Relaxed structures: amorphous As39Ge21S40

A learned potential made each cell by melting and quenching, and set its density. DFT then relaxed only the atoms.

A cell of the glass (As32Ge17S33), relaxed in r2SCAN-D3:
82
Lattice="13.0102 0 0 0 13.0102 0 0 0 13.0102" pbc="T T T"
S 10.693 2.378 0.145
Ge 3.247 12.971 0.081
As 0.081 7.399 0.569
As 3.094 10.602 0.762
S 3.027 4.497 0.921
Ge 3.904 6.606 0.92
S 8.956 9.344 0.999
As 4.784 3.109 1.082
S 6.1 6.593 1.25
S 12.193 5.483 1.501
As 5.41 10.481 1.599
Ge 9.213 11.522 1.647
As 12.165 2.41 1.75
S 3.518 1.393 1.841
S 11.34 11.953 2.29
S 12.383 8.638 2.379
S 2.577 7.18 2.64
As 8.34 1.868 2.656
S 8.412 5.46 3.116
As 2.405 11.044 3.111
Ge 11.982 6.681 3.415
As 5.396 3.865 3.468
As 6.298 6.223 3.453
As 4.786 11.987 3.48
As 7.853 12.565 3.453
As 10.592 2.463 3.579
As 3.116 8.867 4.09
Ge 11.057 0.108 4.242
Ge 9.673 6.859 4.34
S 8.601 8.823 4.402
S 1.964 2.667 4.525
As 7.277 2.864 4.685
As 0.827 5.946 4.933
S 5.819 10.497 4.901
As 0.277 12.73 5.31
Ge 3.973 3.136 5.378
Ge 1.09 8.321 5.528
As 11.909 9.511 5.49
As 9.159 12.35 5.5
As 5.611 1.259 5.64
Ge 0.811 1.919 6.33
S 9.957 6.238 6.463
S 3.987 4.97 6.637
As 8.562 9.433 6.614
S 3.004 11.699 6.565
S 12.076 3.276 6.718
Ge 5.085 10.941 6.952
As 12.31 11.353 7.106
As 8.892 1.701 7.247
As 13 5.275 7.195
As 6.795 7.727 7.288
As 10.614 8.229 7.319
S 1.712 8.402 7.696
Ge 1.528 10.61 7.912
As 6.486 1.358 7.968
S 2.231 2.149 8.046
Ge 2.235 4.438 7.959
S 5.07 9.028 8.042
S 6.407 12.13 8.324
As 9.174 3.896 8.706
S 7.041 4.525 8.839
As 9.62 0.237 9.23
As 12.053 0.747 9.456
Ge 6.618 6.661 9.597
S 2.439 5.521 9.845
S 2.059 11.106 10.014
S 9.769 10.001 10.319
As 9.153 2.316 10.571
As 11.869 9.264 10.776
Ge 4.538 5.608 10.914
Ge 0.344 12.246 10.955
As 11.546 2.71 11.067
S 8.145 6.929 11.325
S 6.452 10.098 11.252
S 5.036 0.256 11.77
Ge 8.349 9.103 11.813
S 3.654 7.545 11.979
S 11.371 7.491 12.08
S 1.366 0.819 12.194
S 12.442 10.769 12.398
Ge 6.398 11.764 12.748
S 8.417 12.74 12.909

A cell of the glass (As32Ge17S32), relaxed in r2SCAN-D3:
81
Lattice="12.9547 0 0 0 12.9547 0 0 0 12.9547" pbc="T T T"
Ge 0.665 11.126 0.036
Ge 1.92 4.822 0.243
Ge 4.219 11.41 0.196
S 4.203 0.674 0.25
S 8.702 4.202 0.341
As 5.444 6.956 0.548
As 2.081 1.289 0.794
S 12.735 4.434 0.825
Ge 6.24 9.299 0.97
S 12.759 9.312 1.011
Ge 8.849 2.076 1.163
Ge 7.558 5.878 1.346
Ge 9.359 7.507 1.292
S 1.14 12.424 1.751
As 11.198 1.607 1.866
S 3.239 4.439 1.942
As 8.413 9.589 2.132
S 4.615 10.385 2.14
S 10.626 12.589 2.709
S 7.504 1.585 2.884
Ge 3.427 6.472 2.993
As 10.486 6.411 3.151
As 8.081 5.869 3.739
As 10.836 3.23 3.805
As 7.353 8.243 3.982
Ge 9.052 0.453 4.064
S 5.031 5.363 4.243
S 0.749 6.016 4.187
As 10.925 8.547 4.343
S 1.958 2.805 4.862
Ge 0.058 3.96 4.939
S 8.305 11.614 5.114
S 10.2 1.799 5.423
Ge 12.78 7.52 5.645
As 4.806 10.495 5.612
As 0.863 11.084 5.666
As 5.24 6.854 5.936
As 8.967 8.565 5.867
S 1.508 8.94 6.131
As 6.435 12.329 6.217
As 3.03 12.066 6.407
As 3.106 3.553 6.65
As 9.128 6.196 6.599
S 6.779 3.687 6.732
As 3.095 6.088 7.037
As 12.219 3.998 7.261
As 6.834 5.782 7.569
As 12.659 6.36 7.802
As 5.144 9.464 7.876
S 12.446 0.767 8.148
Ge 0.174 11.487 8.094
S 10.871 10.756 8.313
S 4.723 1.336 8.387
As 1.408 3.704 8.429
As 6.918 11.166 8.357
As 10.412 7.179 8.488
Ge 6.639 2.449 8.582
As 3.266 10.991 8.657
S 8.389 1.072 8.849
As 1.447 1.297 8.992
S 4.004 5.66 9.051
As 5.131 12.423 9.606
Ge 4.066 7.654 10.18
S 0.331 8.913 10.261
Ge 11.52 10.282 10.325
As 10.02 5.58 10.362
S 6.885 3.545 10.483
S 12.101 4.734 10.454
As 8.791 2.311 10.738
S 5.902 6.746 11.327
S 9.785 9.303 11.424
Ge 1.11 1.899 11.475
S 2.657 3.572 11.542
S 12.125 12.067 11.605
S 2.54 10.629 11.902
As 11.935 3.162 12.096
As 10.575 7.349 12.103
S 5.991 10.572 12.058
Ge 0.085 7.909 12.234
S 8.228 0.81 12.362
S 2.106 6.974 12.54

A cell of the glass (As32Ge17S33), relaxed in r2SCAN-D3:
82
Lattice="13.0102 0 0 0 13.0102 0 0 0 13.0102" pbc="T T T"
S 0.239 5.486 0.16
As 2.183 12.022 0.673
Ge 10.123 8.858 0.811
As 1.158 9.708 0.897
Ge 8.011 11.6 0.885
S 2.443 2.669 1.198
As 0.309 1.864 1.295
S 7.408 5.791 1.439
As 11.869 10.564 1.397
Ge 4.452 11.498 1.516
Ge 12.423 4.119 1.709
Ge 6.406 1.555 1.866
S 10.241 3.785 1.853
S 4.616 9.32 2.036
S 8.378 9.719 2.016
S 8.418 0.347 2.134
S 10.866 7.299 2.286
Ge 9.337 5.7 2.581
As 5.97 4.823 2.933
S 4.945 12.774 3.304
S 0.176 1.2 3.449
S 7.081 2.987 3.595
S 0.214 4.929 3.641
Ge 3.781 9.246 4.089
S 1.723 10.358 4.104
S 3.071 7.129 4.245
Ge 0.67 8.039 4.261
Ge 6.63 11.25 4.253
As 6.799 6.591 4.55
Ge 0.874 3.012 4.556
S 8.884 5.713 4.782
As 3.267 3.011 5.046
S 5.19 9.855 5.601
As 1.186 11.654 5.954
S 10.858 2.559 6.094
As 7.308 12.806 6.328
S 0.178 7.988 6.521
As 5.793 5.782 6.648
Ge 3.434 6.704 6.615
S 8.742 9.306 6.637
S 3.206 12.235 6.599
S 2.636 4.501 6.659
As 6.18 2.002 6.777
As 12.895 3.396 6.755
Ge 2.875 1.43 6.908
As 9.65 12.503 6.954
Ge 0.811 9.814 7.637
S 0.764 1.518 7.687
As 7.681 3.743 7.817
As 8.022 11.016 7.977
As 10.012 2.89 8.114
As 8.657 7.529 8.079
As 6.224 7.679 8.208
As 4.622 1.442 8.633
S 2.788 9.381 8.71
S 11.902 10.291 8.77
As 10.056 0.635 9.126
As 1.566 5.422 9.426
As 4.431 3.711 9.605
S 12.336 5.851 9.761
As 9.01 8.962 10.107
S 8.098 0.819 10.222
Ge 7.646 3.015 10.161
Ge 11.189 3.99 10.252
As 6.106 6.422 10.312
S 1.025 12.694 10.306
As 2.05 3.244 10.465
Ge 12.707 10.94 10.774
As 3.139 9.793 10.909
As 3.645 6.863 10.951
S 12.206 2.374 11.127
S 9.145 4.414 11.147
As 2.933 12.28 11.34
S 5.765 3.051 11.358
As 7.167 8.35 11.594
As 0.939 9.001 11.609
As 9.417 7.382 11.926
S 9.255 11.342 12.027
As 11.327 12.094 12.543
Ge 2.105 4.316 12.693
S 3.811 5.763 12.882
S 5.978 11.756 12.901

A cell of the glass (As30Ge17S31), relaxed in r2SCAN-D3:
78
Lattice="12.7935 0 0 0 12.7935 0 0 0 12.7935" pbc="T T T"
As 2.28 1.156 0.378
As 1.581 9.726 0.375
As 1.393 7.187 0.466
Ge 11.523 0.386 0.803
Ge 11.501 4.444 0.889
As 3.705 3 1.122
As 8.852 0.179 1.189
As 5.199 12.431 1.681
S 10.948 8.832 1.758
S 8.544 3.784 1.996
S 5.781 5.513 2.134
As 2.804 12.258 2.08
S 11.676 2.283 2.237
S 2.672 6.61 2.162
Ge 4.839 7.623 2.276
Ge 0.045 9.975 2.252
As 5.566 1.96 2.353
As 7.167 9.663 2.609
S 12.422 12.099 2.666
As 9.501 1.946 2.906
As 2.051 3.274 2.952
As 8.927 11.418 3.066
Ge 7.465 5.066 3.522
As 5.56 11.142 3.756
S 8.897 6.713 3.929
As 2.269 1.014 3.954
As 1.371 9.086 4.165
As 7.347 12.713 4.434
As 4.501 1.828 4.598
S 3.469 3.836 4.618
As 7.478 8.301 4.701
S 12.487 7.953 5.224
S 1.339 11.016 5.328
S 6.793 3.983 5.351
As 9.33 9.584 5.616
S 11.871 2.993 5.748
As 10.411 12.657 6.11
As 9.797 2.295 6.174
As 8.178 11.638 6.448
S 4.101 9.311 6.796
S 4.372 5.823 7.14
Ge 1.968 9.965 7.181
Ge 6.621 5.352 7.273
Ge 0.754 3.067 7.384
As 0.278 8.098 7.409
S 3.668 0.531 7.665
Ge 9.563 9.11 8.098
As 7.222 1.032 8.246
S 11.759 9.76 8.238
Ge 4.298 7.699 8.319
S 9.611 6.818 8.393
As 0.157 0.769 8.54
Ge 2.141 11.968 8.615
As 10.648 12.663 8.582
As 9.512 2.098 8.689
S 12.248 4.216 8.953
As 3.564 2.217 9.186
S 6.248 8.131 9.343
As 6.01 2.792 9.553
S 2.552 7.976 9.705
S 7.023 12.342 9.945
Ge 9.474 7.074 10.571
S 3.069 11.465 10.569
S 0.284 1.113 10.726
Ge 12.34 3.241 10.915
S 4.457 5.304 11.103
Ge 6.09 6.815 11.149
Ge 3.76 0.713 11.225
S 9.209 9.23 11.257
As 6.279 1.112 11.434
S 11.45 6.744 11.517
Ge 3.201 7.09 11.644
S 12.782 10.136 11.626
S 7.963 5.799 11.661
S 10.363 3.331 11.9
Ge 11.137 8.813 12.328
S 0.808 4.116 12.489
S 4.997 8.265 12.577

A cell of the glass (As32Ge17S33), relaxed in r2SCAN-D3:
82
Lattice="13.0102 0 0 0 13.0102 0 0 0 13.0102" pbc="T T T"
Ge 12.137 8.623 0.236
S 12.098 10.868 0.153
S 3.668 5.857 0.597
S 4.771 9.233 0.672
Ge 6.569 1.39 0.845
S 8.134 12.829 0.824
S 9.36 3.303 1.121
S 2.559 2.507 1.167
As 7.44 6.555 1.156
Ge 5.109 7.241 1.646
S 11.646 0.697 1.786
Ge 9.508 1.197 1.906
As 10.8 6.31 2.015
As 5.414 10.894 2.055
Ge 11.457 11.493 2.182
Ge 3.738 4.254 2.28
S 12.365 7.956 2.367
S 5.59 1.57 2.867
S 9.571 10.704 2.902
As 8.706 7.123 3.183
S 1.408 4.865 3.264
As 3.348 10.74 3.385
As 4.714 6.827 4.042
As 6.642 9.82 3.955
S 12.826 11.083 4.01
S 9.171 1.141 4.097
As 8.041 4.925 4.169
As 2.231 6.898 4.211
Ge 7.006 0.773 4.491
As 1.459 1.247 4.597
As 10.323 4.063 4.575
Ge 10.79 9.516 4.663
As 4.456 9.127 4.945
As 0.531 3.583 4.968
As 4.048 12.424 5.035
As 12.379 0.04 5.157
S 4.194 3.466 5.58
As 6.386 11.654 5.551
S 2.34 6.515 6.434
S 7.214 1.935 6.491
Ge 2.306 4.295 6.452
Ge 8.37 5.515 6.532
S 8.522 7.743 6.675
S 12.32 7.669 6.676
S 10.19 10.618 6.662
As 10.488 4.387 6.836
As 2.629 11.319 6.756
As 1.11 0.326 6.873
Ge 5.643 3.31 7.28
Ge 10.481 8.552 7.498
S 6.6 5.185 7.938
S 5.897 8.895 7.927
S 1.521 3.591 8.414
S 3.759 11.933 8.636
Ge 0.038 7.711 8.963
As 4.345 2.262 9.081
As 7.168 12.389 9.111
S 0.545 10.071 9.193
Ge 4.726 10.03 9.345
Ge 7.764 9.063 9.418
S 9.34 12.697 9.505
S 10.774 8.115 9.62
As 11.697 2.265 9.797
As 2.133 5.173 9.896
Ge 6.298 1.383 10.256
S 3.462 8.612 10.431
S 11.493 4.432 10.505
As 8.145 2.918 10.704
S 6.355 10.93 10.737
As 4.283 4.061 10.799
S 7.224 7.383 10.964
S 1.892 0.98 11.073
As 1.718 9.989 11.056
As 9.842 1.186 11.155
As 0.424 4.578 11.686
As 0.09 2.099 11.855
S 0.975 8.075 12.127
S 5.12 0.638 12.224
Ge 3.354 2.27 12.166
As 10.365 7.041 12.648
As 8.235 8.366 12.727
As 7.414 3.53 13.001

A cell of the glass (As32Ge17S33), relaxed in r2SCAN-D3:
82
Lattice="13.0102 0 0 0 13.0102 0 0 0 13.0102" pbc="T T T"
As 9.205 12.816 0.086
As 12.584 0.667 0.377
Ge 7.128 4.873 0.402
As 7.331 7.361 0.4
S 1.637 5.517 0.468
S 0.232 10.652 0.982
As 9.639 7.439 1.136
As 8.895 3.299 1.301
S 5.087 4.611 1.401
As 3.454 9.537 1.656
As 3.646 11.854 2.37
As 6.084 12.35 2.404
As 2.017 6.597 2.468
S 12.731 6.888 2.661
Ge 9.354 9.224 2.759
S 7.695 2.273 2.918
As 10.195 4.773 2.907
As 5.359 8.443 2.873
Ge 12.505 11.093 2.915
S 10.246 11.321 2.969
As 7.04 10.178 3.212
S 0.356 0.106 3.464
S 11.398 2.734 3.472
S 2.353 4.762 3.713
Ge 8.594 3.677 4.431
Ge 12.188 7.957 4.577
Ge 5.379 12.903 4.748
As 9.713 7.942 4.845
S 0.159 9.943 4.754
As 3.361 11.489 4.833
S 4.722 2.055 4.944
Ge 4.371 9.202 4.982
As 12.821 3.128 5.143
As 3.818 5.673 5.201
S 7.055 4.982 5.324
As 0.027 0.609 5.625
S 2.798 7.704 5.622
Ge 7.434 10.423 5.715
As 10.631 0.128 6.098
S 7.062 12.596 6.148
S 12.921 6.632 6.228
Ge 9.576 2.384 6.3
As 9.712 9.836 6.475
S 5.9 9.091 6.626
As 2.76 4.253 6.997
S 11.437 3.537 7.103
As 4.509 2.527 7.188
Ge 6.553 3.949 7.253
As 1.813 10.025 7.801
S 8.195 2.623 8.049
S 6.308 5.98 8.246
S 11.147 0.054 8.279
Ge 12.463 7.394 8.308
As 8.868 8.612 8.574
Ge 2.796 6.308 8.672
S 2.067 12.092 8.673
S 10.352 6.932 8.847
S 12.84 9.531 8.808
Ge 11.934 2.088 8.921
S 1.137 2.307 9.106
S 7.602 11.538 9.174
As 4.248 11.644 9.227
As 3.612 9.159 9.373
S 0.631 5.935 9.493
As 9.527 10.614 9.989
Ge 6.237 5.897 10.444
As 10.708 2.441 11.029
S 4.089 6.309 11.101
S 7.443 7.618 11.109
S 6.985 4.035 11.313
S 2.397 9.313 11.257
Ge 6.867 11.916 11.283
Ge 1.368 2.244 11.36
As 11.099 0.038 11.52
S 3.516 2.864 11.642
As 4.472 12.01 11.658
S 7.576 0.924 11.955
S 1.448 0.193 12.221
As 4.362 9.595 12.333
As 8.542 10.483 12.368
As 12.487 3.147 12.578
Ge 3.62 4.788 12.742
